Relaxed crystal structures

AgSeO3 (C2/m), relaxed in vdW-DF-cx:
{"group": "C2/m", "cell": {"a": 6.314, "b": 7.655, "c": 7.318, "beta": 116.13}, "sites": [["Ag", "4e", 0.25, 0.25, 0], ["Se", "4i", 0.1639, 0, 0.3484], ["O", "4i", 0.127, 0, 0.8578], ["O", "8j", 0.2839, 0.1791, 0.2908]]}

Y3O3SeCl (R-3m), relaxed in vdW-DF-cx:
{"group": "R-3m", "cell": {"a": 3.794, "c": 68.465}, "sites": [["Y", "6c", 0, 0, 0.6875], ["Y", "6c", 0, 0, 0.4115], ["Y", "6c", 0, 0, 0.7863], ["O", "6c", 0, 0, 0.3458], ["O", "6c", 0, 0, 0.7532], ["O", "6c", 0, 0, 0.4447], ["Se", "6c", 0, 0, 0.0495], ["Cl", "6c", 0, 0, 0.1447]]}

Sb(SeO3)F3 (R-3m), relaxed in vdW-DF-cx:
{"group": "R-3m", "cell": {"a": 5.493, "c": 30.106}, "sites": [["Sb", "6c", 0, 0, 0.0866], ["Se", "6c", 0, 0, 0.7442], ["O", "18h", 0.8254, 0.1746, 0.048], ["F", "18h", 0.1638, 0.8362, 0.1229]]}

Sb(SeO3)F3 (C2/m), relaxed in vdW-DF-cx:
{"group": "C2/m", "cell": {"a": 9.461, "b": 5.526, "c": 10.271, "beta": 105.74}, "sites": [["Sb", "4i", 0.1512, 0, 0.2588], ["Se", "4i", 0.8052, 0, 0.2316], ["O", "4i", 0.9404, 0, 0.1438], ["O", "8j", 0.1985, 0.2648, 0.1405], ["F", "4i", 0.3522, 0, 0.3593], ["F", "8j", 0.1064, 0.2422, 0.3735]]}

Sb(SeO3)F3 (P-1), relaxed in vdW-DF-cx:
{"group": "P-1", "cell": {"a": 5.446, "b": 5.43, "c": 9.926, "alpha": 85.89, "beta": 99.96, "gamma": 119.74}, "sites": [["Sb", "2i", 0.7582, 0.4992, 0.2552], ["Se", "2i", 0.4122, 0.8293, 0.2324], ["O", "2i", 0.068, 0.7265, 0.1392], ["O", "2i", 0.4819, 0.6078, 0.142], ["O", "2i", 0.5985, 0.1426, 0.1421], ["F", "2i", 0.8848, 0.8296, 0.3649], ["F", "2i", 0.4871, 0.2732, 0.3746], ["F", "2i", 0.0353, 0.4184, 0.3654]]}

Sb(SeO3)F3 (P3), relaxed in vdW-DF-cx:
{"group": "P3", "cell": {"a": 4.986, "c": 5.183}, "sites": [["Sb", "1a", 0, 0, 0.5], ["Se", "1c", "2/3", "1/3", 0.1264], ["O", "3d", 0.3399, 0.3104, 0.2723], ["F", "3d", 0.0241, 0.3216, 0.7157]]}

Sb(SeO3)F3 (P-3), relaxed in vdW-DF-cx:
{"group": "P-3", "cell": {"a": 5.014, "c": 10.895}, "sites": [["Sb", "2c", 0, 0, 0.2821], ["Se", "2d", "2/3", "1/3", 0.1005], ["O", "6g", 0.3304, 0.2987, 0.1605], ["F", "6g", 0.0138, 0.3265, 0.3715]]}

Ta(SeO3)F3 (R-3), relaxed in vdW-DF-cx:
{"group": "R-3", "cell": {"a": 5.1, "c": 31.898}, "sites": [["Ta", "6c", 0, 0, 0.0941], ["Se", "6c", 0, 0, 0.3644], ["O", "18f", 0.6633, 0.7177, 0.0534], ["F", "18f", 0.9855, 0.6825, 0.1247]]}

Ta(SeO3)F3 (P3), relaxed in vdW-DF-cx:
{"group": "P3", "cell": {"a": 5.141, "c": 5.122}, "sites": [["Ta", "1a", 0, 0, 0.5], ["Se", "1c", "2/3", "1/3", 0.119], ["O", "3d", 0.344, 0.2786, 0.2751], ["F", "3d", 0.033, 0.3144, 0.7179]]}

Ta(SeO3)F3 (R-3), relaxed in vdW-DF-cx:
{"group": "R-3", "cell": {"a": 5.106, "c": 66.204}, "sites": [["Ta", "6c", 0, 0, 0.0452], ["Ta", "6c", 0, 0, 0.1316], ["Se", "6c", 0, 0, 0.3481], ["Se", "6c", 0, 0, 0.4347], ["O", "18f", 0.6629, 0.7186, 0.0256], ["O", "18f", 0.6641, 0.7199, 0.1119], ["F", "18f", 0.9775, 0.6794, 0.0599], ["F", "18f", 0.9854, 0.6829, 0.1463]]}

Nb(SeO3)F3 (R-3), relaxed in r2SCAN+rVV10:
{"group": "R-3", "cell": {"a": 5.004, "c": 31.304}, "sites": [["Nb", "6c", 0, 0, 0.0981], ["Se", "6c", 0, 0, 0.3667], ["O", "18f", 0.6611, 0.7114, 0.0564], ["F", "18f", 0.9889, 0.6779, 0.1284]]}

Ta(SeO3)F3 (R-3), relaxed in r2SCAN+rVV10:
{"group": "R-3", "cell": {"a": 4.994, "c": 31.386}, "sites": [["Ta", "6c", 0, 0, 0.0981], ["Se", "6c", 0, 0, 0.367], ["O", "18f", 0.6618, 0.711, 0.0565], ["F", "18f", 0.9875, 0.6758, 0.1284]]}

Nb(SeO3)F3 (P3), relaxed in r2SCAN+rVV10:
{"group": "P3", "cell": {"a": 5.118, "c": 4.97}, "sites": [["Nb", "1a", 0, 0, 0.5], ["Se", "1c", "2/3", "1/3", 0.1096], ["O", "3d", 0.3473, 0.2768, 0.272], ["F", "3d", 0.0457, 0.319, 0.7244]]}

Ta(SeO3)F3 (P3), relaxed in r2SCAN+rVV10:
{"group": "P3", "cell": {"a": 5.099, "c": 4.989}, "sites": [["Ta", "1a", 0, 0, 0.5], ["Se", "1c", "2/3", "1/3", 0.1112], ["O", "3d", 0.3471, 0.2795, 0.2726], ["F", "3d", 0.0448, 0.3203, 0.7237]]}

Er3O3SeCl (R-3m), relaxed in vdW-DF-cx:
{"group": "R-3m", "cell": {"a": 3.752, "c": 68.28}, "sites": [["Er", "6c", 0, 0, 0.6873], ["Er", "6c", 0, 0, 0.4112], ["Er", "6c", 0, 0, 0.7856], ["O", "6c", 0, 0, 0.3457], ["O", "6c", 0, 0, 0.7528], ["O", "6c", 0, 0, 0.444], ["Se", "6c", 0, 0, 0.0492], ["Cl", "6c", 0, 0, 0.1439]]}

Er3O3SeCl (R-3m), relaxed in r2SCAN+rVV10:
{"group": "R-3m", "cell": {"a": 3.755, "c": 67.96}, "sites": [["Er", "6c", 0, 0, 0.6873], ["Er", "6c", 0, 0, 0.4117], ["Er", "6c", 0, 0, 0.7863], ["O", "6c", 0, 0, 0.3457], ["O", "6c", 0, 0, 0.7534], ["O", "6c", 0, 0, 0.4447], ["Se", "6c", 0, 0, 0.0495], ["Cl", "6c", 0, 0, 0.1447]]}

Er3O3SeCl (P4/nmm), relaxed in vdW-DF-cx:
{"group": "P4/nmm", "origin": 2, "cell": {"a": 3.775, "c": 18.501}, "sites": [["Er", "2c", 0.25, 0.25, 0.0598], ["Er", "2c", 0.25, 0.25, 0.2591], ["Er", "2c", 0.25, 0.25, 0.6201], ["O", "2a", 0.75, 0.25, 0], ["O", "4f", 0.75, 0.25, 0.319], ["Se", "2c", 0.25, 0.25, 0.8405], ["Cl", "2c", 0.25, 0.25, 0.4526]]}
